Relaxed surfaces of ZrTi3C2 (P-3m1)

Miller indices refer to the conventional cell with roughly a = 6.3 Å, c = 5.1 Å. A slab's termination, or an adsorbate's site, needn't be the most stable one. Unless it was free, the lattice is the bulk crystal's, which may come from another functional.

A (0001) slab (8 C, 12 Ti and 4 Zr atoms), relaxed in RPBE:
24
Lattice="6.2952 0 0 -3.1476 5.4518 0 0 0 22.8695" pbc="T T F"
Zr 0 3.635 7.484
Ti 1.566 0.904 7.781
Ti 4.73 0.904 7.781
Ti 3.148 3.644 7.781
C -1.571 2.727 8.839
C 1.571 2.727 8.839
C 0 5.449 8.839
C 0 0 8.89
Ti 0 1.833 10.012
Ti -1.561 4.536 10.012
Ti 1.561 4.536 10.012
Zr 3.148 1.817 10.236
Zr 0 3.635 12.633
Ti 1.587 0.916 12.858
Ti 4.708 0.916 12.858
Ti 3.148 3.619 12.858
C 0 0 13.979
C 3.148 0.003 14.03
C 1.576 2.724 14.03
C 4.719 2.724 14.03
Ti 0 1.808 15.088
Ti -1.582 4.548 15.088
Ti 1.582 4.548 15.088
Zr 3.148 1.817 15.386

A (0001) slab with H added as an adsorbate (8 C, 1 H, 12 Ti and 4 Zr atoms), relaxed in RPBE with the first 12 atoms held:
25
Lattice="6.2952 0 0 -3.1476 5.4518 0 0 0 22.8695" pbc="T T F"
Zr 0 3.635 6.234
Ti 1.566 0.904 6.531
Ti 4.73 0.904 6.531
Ti 3.148 3.644 6.531
C 0 0 7.64
C -1.571 2.727 7.589
C 1.571 2.727 7.589
C 0 5.449 7.589
Ti 0 1.833 8.762
Ti -1.561 4.536 8.762
Ti 1.561 4.536 8.762
Zr 3.148 1.817 8.986
Zr -0.021 3.623 11.394
Ti 1.576 0.91 11.598
Ti 4.694 0.92 11.617
Ti 3.144 3.605 11.617
C 3.13 5.441 12.727
C 1.562 2.714 12.778
C 4.712 2.721 12.795
C -0.016 5.447 12.778
Ti 1.564 4.537 13.825
Ti 0.006 1.778 13.852
Ti -1.605 4.568 13.852
Zr 3.121 1.802 14.127
H 1.395 0.805 14.959

A (0001) slab with H added as an adsorbate (8 C, 1 H, 12 Ti and 4 Zr atoms), relaxed in RPBE with the first 12 atoms held:
25
Lattice="6.2952 0 0 -3.1476 5.4518 0 0 0 22.8695" pbc="T T F"
Zr 0 3.635 6.234
Ti 1.566 0.904 6.531
Ti 4.73 0.904 6.531
Ti 3.148 3.644 6.531
C 0 0 7.64
C -1.571 2.727 7.589
C 1.571 2.727 7.589
C 0 5.449 7.589
Ti 0 1.833 8.762
Ti -1.561 4.536 8.762
Ti 1.561 4.536 8.762
Zr 3.148 1.817 8.986
Zr -0.001 3.634 11.371
Ti 1.568 0.905 11.615
Ti 4.726 0.905 11.615
Ti 3.147 3.64 11.615
C 3.147 0.011 12.758
C 6.295 0 12.768
C 1.583 2.72 12.758
C 4.711 2.72 12.758
Ti -0.001 1.864 13.848
Ti -1.534 4.519 13.848
Ti 1.533 4.52 13.848
Zr 3.147 1.817 14.104
H -0.001 3.634 14.845

A (0001) slab with N added as an adsorbate (8 C, 1 N, 12 Ti and 4 Zr atoms), relaxed in RPBE with the first 12 atoms held:
25
Lattice="6.2952 0 0 -3.1476 5.4518 0 0 0 22.8695" pbc="T T F"
Zr 0 3.635 6.234
Ti 1.566 0.904 6.531
Ti 4.73 0.904 6.531
Ti 3.148 3.644 6.531
C 0 0 7.64
C -1.571 2.727 7.589
C 1.571 2.727 7.589
C 0 5.449 7.589
Ti 0 1.833 8.762
Ti -1.561 4.536 8.762
Ti 1.561 4.536 8.762
Zr 3.148 1.817 8.986
Zr 0 3.635 11.333
Ti 1.541 0.891 11.62
Ti 4.754 0.891 11.62
Ti 3.148 3.673 11.62
C 3.148 0.012 12.727
C 1.584 2.721 12.727
C 4.711 2.721 12.727
C 0 0.001 12.8
Ti 0 1.958 13.937
Ti -1.452 4.474 13.938
Ti 1.452 4.474 13.938
Zr 3.148 1.818 14.053
N 0 3.635 14.959

A (0001) slab with N added as an adsorbate (8 C, 1 N, 12 Ti and 4 Zr atoms), relaxed in RPBE with the first 12 atoms held:
25
Lattice="6.2952 0 0 -3.1476 5.4518 0 0 0 22.8695" pbc="T T F"
Zr 0 3.635 6.234
Ti 1.566 0.904 6.531
Ti 4.73 0.904 6.531
Ti 3.148 3.644 6.531
C 0 0 7.64
C -1.571 2.727 7.589
C 1.571 2.727 7.589
C 0 5.449 7.589
Ti 0 1.833 8.762
Ti -1.561 4.536 8.762
Ti 1.561 4.536 8.762
Zr 3.148 1.817 8.986
Zr 0.001 3.616 11.409
Ti 3.148 3.581 11.526
Ti 1.622 0.862 11.614
Ti 4.675 0.862 11.614
C 3.148 5.41 12.68
C 1.584 2.681 12.753
C 4.713 2.681 12.753
C 0.001 5.415 12.819
Ti 0.001 1.757 13.794
Ti -1.707 4.466 13.923
Ti 1.708 4.465 13.923
Zr 3.148 1.851 14.189
N 3.149 3.798 15.05

A (20-21) slab (20 C, 30 Ti and 10 Zr atoms, net moment 15.1 μB), relaxed in r2SCAN:
60
Lattice="6.2473 0 0 -3.1237 11.5491 0 0 0 25.1095" pbc="T T F"
C 1.558 1.288 7.742
C 4.689 1.288 7.742
Ti 3.124 2.665 7.713
Zr 0 2.852 7.687
Ti -1.594 8.499 7.747
Ti 1.594 8.499 7.747
C 0 7.124 7.754
C 3.124 7.079 7.802
Zr 0 11.249 7.93
Ti -1.519 5.699 8.071
Ti 1.519 5.699 8.071
Ti 3.124 11.421 8.072
Ti 1.565 1.465 9.906
Ti 4.682 1.465 9.906
Ti 3.124 7.228 9.94
C 3.124 0.016 10.149
Zr 0 7.439 10.068
C 0 0.033 10.174
C -1.562 5.789 10.173
C 1.562 5.789 10.173
Zr 3.124 4.155 10.318
Ti 0 4.369 10.376
Ti -1.568 10.15 10.398
Ti 1.568 10.15 10.398
Ti 0 0.149 12.281
Ti -1.554 5.927 12.283
Ti 1.554 5.927 12.283
Zr 3.124 0.362 12.381
C 0 4.507 12.555
C 3.124 4.507 12.555
C -1.562 10.282 12.555
C 1.562 10.282 12.555
Zr 3.124 8.653 12.729
Ti 1.554 3.088 12.826
Ti 4.693 3.088 12.826
Ti 0 8.866 12.829
Ti 0 4.645 14.733
Ti -1.556 10.414 14.711
Ti 1.556 10.414 14.711
Zr 3.124 4.86 14.792
C 1.562 3.226 14.937
C 4.685 3.226 14.937
C 0 8.982 14.936
Zr 0 1.575 15.041
C 3.124 8.998 14.961
Ti 3.124 1.787 15.17
Ti -1.565 7.549 15.203
Ti 1.565 7.549 15.203
Ti 1.519 3.316 17.038
Ti 4.728 3.316 17.038
Ti 0 9.143 17.037
Zr 3.124 9.315 17.18
C 3.124 1.936 17.307
Ti 1.594 0.515 17.362
Ti 4.653 0.515 17.362
C 0 1.89 17.355
Zr 0 6.163 17.422
Ti 3.124 6.349 17.396
C -1.558 7.727 17.367
C 1.558 7.727 17.367

A (10-10) slab (8 C, 12 Ti and 4 Zr atoms, net moment 4.3 μB), relaxed in r2SCAN with the first 8 atoms held:
24
Lattice="5.1017 0 0 0 6.2473 0 0 0 24.9253" pbc="T T F"
C 0 0 11.107
C 0 3.124 11.107
Ti 1.126 1.573 12.015
Ti 1.126 4.675 12.015
Ti 3.976 0 12.923
Zr 3.73 3.124 12.91
C 0 1.562 13.812
C 0 4.686 13.812
Zr 3.836 0 7.634
Ti 4.051 3.124 7.734
C 0.072 1.532 8.349
C 0.072 4.715 8.349
Ti 1.167 0 9.339
Zr 1.392 3.124 9.312
Ti 3.968 1.557 10.193
Ti 3.968 4.69 10.193
Zr 1.412 0 14.685
Ti 1.147 3.124 14.677
Ti 4.025 1.524 15.664
Ti 4.025 4.724 15.664
C 0.062 3.124 16.531
C 0.09 0 16.641
Ti 1.275 1.613 17.152
Ti 1.275 4.634 17.152

A (10-12) slab (20 C, 30 Ti and 10 Zr atoms, net moment 14.2 μB), relaxed in r2SCAN with the first 22 atoms held:
60
Lattice="6.2473 0 0 0 11.9631 0 0 0 26.8696" pbc="T T F"
Ti 0 10.801 11.302
Zr 3.124 10.917 11.519
C 0 7.069 11.817
C 3.124 7.069 11.817
Zr 3.124 3.222 12.115
Ti 0 3.338 12.331
Ti 1.551 8.371 12.448
Ti 4.696 8.371 12.448
C 1.562 4.623 12.97
C 4.686 4.623 12.97
Ti 1.573 0.874 13.493
Ti 4.675 0.874 13.493
Ti 3.124 5.907 13.609
Zr 0 6.023 13.826
C 0 2.176 14.124
C 3.124 2.176 14.124
Zr 0 10.291 14.422
Ti 3.124 10.408 14.638
Ti 1.573 3.477 14.755
Ti 4.675 3.477 14.755
C 1.562 11.692 15.278
C 4.686 11.692 15.278
Zr 3.124 1.172 7.62
Ti 0 1.245 7.865
C 1.57 2.547 8.35
C 4.677 2.547 8.35
Ti 1.569 10.739 8.922
Ti 4.678 10.739 8.922
Ti 3.124 3.687 9.139
Zr 0 3.878 9.201
C 0 0.031 9.542
C 3.124 0.052 9.507
Zr 0 8.081 9.833
Ti 3.124 8.216 10.042
Ti 1.56 1.362 10.225
Ti 4.687 1.362 10.225
C 1.559 9.492 10.618
C 4.689 9.492 10.618
Ti 1.546 5.742 11.205
Ti 4.701 5.742 11.205
Ti 1.556 7.941 15.777
Ti 4.692 7.941 15.777
Ti 0 1.039 15.894
Zr 3.124 1.139 16.112
C 0 9.25 16.46
C 3.124 9.259 16.458
Zr 3.124 5.369 16.656
Ti 0 5.467 16.856
Ti 1.545 10.545 17.036
Ti 4.702 10.545 17.036
C 1.558 6.779 17.569
C 4.69 6.779 17.569
Ti 1.532 3.098 17.929
Ti 4.715 3.098 17.929
Ti 3.124 8.019 18.172
Zr 0 8.126 18.387
C 3.124 4.232 18.721
C 0 4.278 18.707
Ti 1.586 5.545 19.229
Ti 4.662 5.545 19.229

A (10-11) slab (12 C, 18 Ti and 6 Zr atoms, net moment 6.2 μB), relaxed in r2SCAN with the first 12 atoms held:
36
Lattice="6.2473 0 0 -3.1237 7.4364 0 0 0 24.8547" pbc="T T F"
Ti 1.573 2.067 11.212
Ti 4.675 2.067 11.212
C 0 3.5 11.408
C 3.124 3.5 11.408
Ti -1.573 4.933 11.604
Ti 1.573 4.933 11.604
Zr 3.124 7.371 12.885
Ti 3.124 0.113 13.055
C 1.562 1.532 13.264
C 4.686 1.532 13.264
Ti 0 2.951 13.473
Zr 3.124 3.129 13.643
Ti -1.534 6.074 7.586
Ti 1.534 6.074 7.586
C 0 0.015 7.693
C 3.124 0.055 7.664
Ti 1.534 1.394 8.06
Ti 4.713 1.394 8.06
Zr 3.124 3.88 9.187
Ti 0 4.049 9.364
C -1.558 5.463 9.546
C 1.558 5.463 9.546
Ti 3.124 6.923 9.813
Zr 0 7.093 9.974
Ti -1.563 5.524 14.879
Ti 1.563 5.524 14.879
C 0 6.998 15.095
C 3.124 6.981 15.112
Ti 1.545 0.989 15.293
Ti 4.703 0.989 15.293
Zr 0 3.48 16.63
Ti 3.124 3.707 16.641
C -1.562 5.034 17.018
C 1.562 5.034 17.018
Ti 0 6.43 17.075
Zr 3.124 6.622 17.259

A (10-12) slab (20 C, 30 Ti and 10 Zr atoms, net moment 12.1 μB), relaxed in r2SCAN:
60
Lattice="6.2473 0 0 0 11.9631 0 0 0 26.5364" pbc="T T F"
Ti 1.594 10.726 8.109
Ti 4.674 10.757 8.114
Zr 0.244 4.022 8.497
Ti 3.292 4.299 8.47
C 0.014 0.047 8.64
C 3.148 0.1 8.599
Zr 6.246 8.061 8.978
Ti 3.119 8.199 9.211
Ti 1.559 1.272 9.3
Ti 4.744 1.335 9.359
C 4.76 3.511 9.641
C 1.56 9.486 9.76
C 4.686 9.491 9.755
Ti 4.684 5.703 10.389
Ti 1.558 5.773 10.39
Ti 0.004 10.795 10.472
Zr 3.12 10.934 10.665
C 3.122 7.084 11.01
C 6.229 7.077 10.968
Zr 3.052 3.247 11.246
Ti 6.158 3.355 11.444
Ti 1.544 8.385 11.6
Ti 4.686 8.383 11.585
C 1.508 4.637 12.168
C 4.628 4.644 12.21
Ti 1.495 0.888 12.607
Ti 4.617 0.888 12.608
Ti 3.081 5.939 12.807
Zr 6.212 6.048 13
C 3.06 2.176 13.268
C 6.174 2.176 13.268
Zr 6.212 10.266 13.536
Ti 3.081 10.376 13.729
Ti 1.495 3.463 13.93
Ti 4.617 3.464 13.929
C 4.628 11.671 14.326
C 1.508 11.677 14.368
Ti 1.544 7.929 14.936
Ti 4.686 7.931 14.951
Ti 6.158 0.996 15.092
Zr 3.052 1.105 15.291
C 3.122 9.231 15.527
C 6.229 9.237 15.568
Zr 3.12 5.381 15.871
Ti 0.004 5.519 16.065
Ti 1.558 10.541 16.147
Ti 4.684 10.611 16.147
C 1.56 6.828 16.777
C 4.686 6.824 16.781
C 4.76 0.841 16.895
Ti 4.744 3.017 17.177
Ti 1.559 3.079 17.236
Ti 3.119 8.115 17.325
Zr 6.246 8.253 17.558
C 0.014 4.305 17.896
C 3.148 4.252 17.938
Zr 0.244 0.33 18.039
Ti 3.292 0.053 18.067
Ti 1.594 5.588 18.428
Ti 4.674 5.557 18.422

A (21-31) slab (24 C, 36 Ti and 12 Zr atoms, net moment 11.7 μB), relaxed in r2SCAN with the first 27 atoms held:
72
Lattice="8.0658 0 0 4.0314 11.2634 0 0 0 25.747" pbc="T T F"
Zr 6.391 5.264 10.655
Ti 7.97 2.707 11.296
Ti 5.945 8.324 11.309
C 8.468 4.766 11.41
C 6.451 10.397 11.41
Ti 2.925 1.208 11.51
Ti 8.966 6.824 11.523
Zr 2.479 4.267 12.165
Ti 8.381 10.069 12.265
C 4.839 0.867 12.359
C 2.822 6.499 12.359
Ti 5.328 2.928 12.453
Zr 3.164 8.73 12.553
Ti 6.752 0.526 13.208
Ti 4.743 6.173 13.194
C 7.258 2.6 13.308
C 5.241 8.232 13.308
Ti 7.764 4.673 13.408
Ti 5.739 10.29 13.421
Zr 7.318 7.733 14.063
Ti 1.123 2.271 14.163
C 1.612 4.333 14.257
C 7.661 9.964 14.257
Ti 10.167 6.394 14.351
Zr 3.971 0.932 14.451
Ti 3.525 3.992 15.106
Ti 9.582 9.639 15.092
Ti 4.448 1.522 7.623
Ti 10.499 7.091 7.635
C 10.9 9.01 7.694
C 4.901 3.414 7.758
Ti 5.184 5.426 7.94
Ti 11.29 10.98 7.924
Zr 4.903 8.558 8.417
Ti 6.802 3.154 8.536
C 7.212 5.217 8.502
C 5.204 10.797 8.541
Zr 1.509 1.686 8.751
Ti 7.678 7.221 8.795
C 3.608 1.304 9.45
Ti 9.112 4.864 9.435
Ti 7.138 10.478 9.441
C 9.642 6.952 9.482
Ti 4.136 3.387 9.719
Ti 10.18 9.031 9.656
Zr 5.715 0.789 10.259
Ti 3.521 6.58 10.326
C 6.067 3.026 10.492
C 4.037 8.655 10.475
Ti 4.497 10.736 10.579
C 6.049 0.44 15.19
C 4.025 6.071 15.173
Ti 4.551 8.148 15.341
Ti 6.554 2.503 15.381
Zr 4.098 11.165 15.923
Ti 5.931 5.681 15.957
C 8.507 2.15 16.22
C 6.504 7.755 16.195
Ti 6.965 9.842 16.206
Zr 8.831 4.388 16.35
Ti 2.42 1.935 16.849
Ti 8.517 7.533 16.862
C 2.838 3.939 17.139
Ti 3.294 6.022 17.136
C 8.894 9.534 17.1
Ti 5.334 0.341 17.158
Ti 10.852 9.208 17.698
Zr 4.924 3.557 17.804
C 5.169 5.685 17.934
C 11.199 11.174 17.986
Ti 7.615 1.825 18.072
Zr 5.682 7.666 18.179

A (01-12) slab (20 C, 30 Ti and 10 Zr atoms, net moment 13.3 μB), relaxed in r2SCAN with the first 22 atoms held:
60
Lattice="6.2473 0 0 0 11.9631 0 0 0 27.0402" pbc="T T F"
Ti 3.124 9.192 11.457
Zr 0 9.285 11.684
Ti 1.573 2.517 12.115
Ti 4.675 2.517 12.115
C 1.562 4.623 12.366
C 4.686 4.623 12.366
Ti 1.551 6.728 12.618
Ti 4.696 6.728 12.618
Zr 3.124 11.923 13.049
Ti 0 0.053 13.276
C 0 2.176 13.52
C 3.124 2.176 13.52
Ti 0 4.298 13.764
Zr 3.124 4.392 13.991
Ti 1.551 9.586 14.422
Ti 4.696 9.586 14.422
C 1.562 11.692 14.674
C 4.686 11.692 14.674
Ti 1.573 1.834 14.926
Ti 4.675 1.834 14.926
Zr 0 7.029 15.356
Ti 3.124 7.122 15.584
Ti 1.571 0.276 7.528
Ti 4.676 0.276 7.528
C 1.487 2.137 7.83
C 4.761 2.137 7.83
Zr 3.124 9.744 8.469
Ti 0 9.809 8.691
C 0 11.906 8.892
C 3.124 11.959 8.894
Ti 0 2.077 9.083
Zr 3.124 2.319 9.135
Ti 1.556 7.409 9.837
Ti 4.692 7.409 9.837
C 1.568 9.496 10.041
C 4.679 9.496 10.041
Ti 1.579 11.601 10.337
Ti 4.669 11.601 10.337
Zr 0 4.846 10.774
Ti 3.124 4.944 11.026
C 0 7.05 11.193
C 3.124 7.057 11.198
C 0 9.265 15.859
C 3.124 9.264 15.856
Ti 3.124 11.387 16.022
Zr 0 11.478 16.273
Ti 1.582 4.677 16.661
Ti 4.665 4.677 16.661
C 1.569 6.809 17
C 4.678 6.809 17
Ti 1.558 8.89 17.213
Ti 4.689 8.89 17.213
Zr 3.124 2.138 17.595
Ti 0 2.362 17.556
C 3.124 4.315 18.084
C 0 4.366 18.051
Ti 0 6.422 18.329
Zr 3.124 6.476 18.56
Ti 1.543 3.906 19.38
Ti 4.705 3.906 19.38

A (02-21) slab (20 C, 30 Ti and 10 Zr atoms, net moment 4.5 μB), relaxed in r2SCAN with the first 24 atoms held:
60
Lattice="6.2473 0 0 3.1237 11.5491 0 0 0 26.9499" pbc="T T F"
Ti 1.573 5.077 11.22
Ti 4.675 5.077 11.22
Ti 6.247 10.86 11.203
Zr 3.124 11.071 11.329
C 1.562 3.24 12.28
C 4.686 3.24 12.28
C 3.124 9.015 12.28
C 6.247 9.015 12.28
Zr 3.124 6.958 13.231
Ti 1.551 1.403 13.34
Ti 4.696 1.403 13.34
Ti 6.247 7.169 13.357
Ti 3.124 3.818 13.593
Ti 4.675 9.584 13.61
Ti 7.82 9.584 13.61
Zr 6.247 4.029 13.719
C 3.124 1.973 14.67
C 6.247 1.973 14.67
C 4.686 7.747 14.67
C 7.809 7.747 14.67
Zr 3.124 11.465 15.621
Ti 3.124 0.127 15.747
Ti 4.696 5.911 15.73
Ti 7.798 5.911 15.73
C 6.246 11.517 7.707
C 4.846 5.718 7.803
Zr 6.245 9.54 8.444
Ti 4.718 3.944 8.62
Ti 1.537 3.877 8.691
Ti 3.107 9.687 8.727
Ti 1.676 0.642 8.872
Ti 4.567 0.628 8.865
Zr 3.174 6.565 8.886
Ti 6.237 6.385 9
C 3.12 4.516 9.842
C 6.25 4.492 9.919
C 4.694 10.301 9.859
C 7.791 10.299 9.865
Zr 3.115 2.427 10.838
Ti 4.668 8.426 10.911
Ti 7.82 8.433 10.93
Ti 6.257 2.647 10.968
Ti 1.567 2.556 16.044
Ti 4.678 2.55 16.022
Ti 3.136 8.342 16.012
Zr 6.242 8.543 16.116
C 3.127 6.477 17.038
C 1.58 0.678 17.084
C 4.662 0.68 17.08
C 6.247 6.461 17.101
Ti 3.095 4.558 17.934
Zr 6.278 4.427 18.064
Ti 4.631 10.327 18.064
Ti 7.847 10.339 18.076
Ti 6.237 1.246 18.276
Ti 7.836 7.021 18.33
Ti 4.673 7.085 18.264
Zr 3.128 1.434 18.45
C 1.702 5.242 19.143
C 3.115 11.011 19.133

A (11-22) slab (24 C, 36 Ti and 12 Zr atoms, net moment 7.5 μB), relaxed in r2SCAN with the first 30 atoms held:
72
Lattice="8.0658 0 0 0 10.8207 0 0 0 26.8546" pbc="T T F"
Ti 7.56 0.908 11.343
Ti 7.577 6.318 11.329
C 5.646 0 11.452
C 5.646 5.41 11.452
Ti 3.716 4.502 11.574
Ti 3.733 9.913 11.561
Ti 6.358 3.594 12.324
C 4.437 2.705 12.439
Zr 2.36 7.214 12.365
C 4.437 8.116 12.439
Zr 6.514 9.017 12.514
Ti 2.515 1.816 12.555
Ti 5.157 0.908 13.305
Ti 5.14 6.318 13.318
C 3.227 0 13.427
C 3.227 5.41 13.427
Ti 1.314 4.502 13.536
Ti 1.297 9.913 13.55
Zr 8.006 1.803 14.341
Ti 3.939 9.005 14.299
C 2.017 2.705 14.415
C 2.017 8.116 14.415
Zr 4.094 3.607 14.489
Ti 0.095 7.226 14.531
Ti 2.721 0.908 15.294
Ti 2.738 6.318 15.28
C 0.807 0 15.403
C 0.807 5.41 15.403
Ti 6.943 4.502 15.526
Ti 6.96 9.913 15.512
Ti 0.564 9.85 7.693
C 2.316 10.61 7.666
Ti 0.49 4.4 7.788
C 1.267 2.734 8.517
Zr 7.186 7.262 8.477
C 1.219 8.08 8.477
Zr 3.28 8.974 8.491
Ti 3.103 3.748 8.648
Ti 7.426 1.895 8.677
Ti 1.959 0.896 9.29
C 0.005 0.018 9.434
C 8.037 5.433 9.461
Ti 1.855 6.339 9.451
Ti 6.16 4.499 9.614
Ti 6.154 9.898 9.651
Zr 4.767 1.808 10.401
Ti 0.734 9.003 10.409
C 6.847 2.709 10.468
C 6.863 8.11 10.471
Zr 0.89 3.644 10.612
Ti 4.921 7.235 10.598
Ti 1.534 3.561 16.265
Zr 5.562 7.199 16.268
Ti 5.69 1.76 16.431
C 7.642 2.708 16.382
C 7.669 8.106 16.395
Zr 1.688 9.024 16.441
Ti 0.298 0.928 17.203
Ti 0.3 6.325 17.239
Ti 4.541 9.961 17.333
C 6.464 10.798 17.349
C 6.465 5.384 17.449
Ti 4.52 4.489 17.617
Zr 3.181 1.711 18.208
Ti 7.114 8.982 18.173
C 5.196 2.646 18.375
Zr 7.272 3.497 18.383
Ti 3.32 7.233 18.401
C 5.2 8.211 18.361
Ti 5.892 0.901 19.071
Ti 5.937 6.464 19.142
C 4.172 5.701 19.175

A (11-22) slab (24 C, 36 Ti and 12 Zr atoms, net moment 7.1 μB), relaxed in r2SCAN with the first 30 atoms held:
72
Lattice="8.0658 0 0 0 10.8207 0 0 0 26.7456" pbc="T T F"
Ti 5.157 0.908 11.329
Ti 5.14 6.318 11.343
C 3.227 0 11.452
C 3.227 5.41 11.452
Ti 1.314 4.502 11.561
Ti 1.297 9.913 11.574
Ti 3.939 9.005 12.324
Zr 8.006 1.803 12.365
C 2.017 2.705 12.439
C 2.017 8.116 12.439
Zr 4.094 3.607 12.514
Ti 0.095 7.226 12.555
Ti 2.721 0.908 13.318
Ti 2.738 6.318 13.305
C 0.807 0 13.427
C 0.807 5.41 13.427
Ti 6.96 9.913 13.536
Ti 6.943 4.502 13.55
Ti 1.52 3.594 14.299
Zr 5.586 7.214 14.341
C 7.664 2.705 14.415
C 7.664 8.116 14.415
Ti 5.742 1.816 14.531
Zr 1.675 9.017 14.489
Ti 0.318 0.908 15.28
Ti 0.301 6.318 15.294
C 6.454 0 15.403
C 6.454 5.41 15.403
Ti 4.54 4.502 15.512
Ti 4.524 9.913 15.526
Ti 6.192 4.484 7.684
C 7.958 5.246 7.676
Ti 6.138 9.824 7.698
C 7.904 10.611 7.689
Zr 0.86 3.594 8.448
Ti 0.697 9.069 8.435
Zr 4.765 1.88 8.483
C 6.839 2.759 8.484
C 6.861 8.137 8.496
Ti 4.966 7.285 8.683
Ti 7.543 0.939 9.28
Ti 7.592 6.321 9.306
C 5.616 0.032 9.418
C 5.646 5.442 9.443
Ti 3.728 4.493 9.647
Ti 3.72 9.911 9.615
Ti 6.379 3.628 10.405
Zr 2.355 7.217 10.412
C 4.451 2.707 10.474
C 4.437 8.129 10.468
Ti 2.51 1.834 10.599
Zr 6.528 9.056 10.583
Zr 3.138 1.787 16.239
Ti 7.189 8.989 16.267
C 5.258 2.703 16.395
Ti 3.275 7.215 16.433
C 5.24 8.127 16.387
Zr 7.34 3.616 16.451
Ti 5.931 0.917 17.243
Ti 5.94 6.346 17.205
Ti 2.118 4.562 17.329
C 4.04 5.4 17.353
Ti 2.145 9.894 17.425
C 4.052 10.802 17.397
Ti 0.918 1.767 18.205
Ti 4.656 3.542 18.182
Zr 0.766 7.166 18.206
C 2.732 2.788 18.336
C 2.766 8.13 18.378
Zr 4.854 8.939 18.396
Ti 3.492 1.033 19.039
Ti 3.459 6.345 19.063
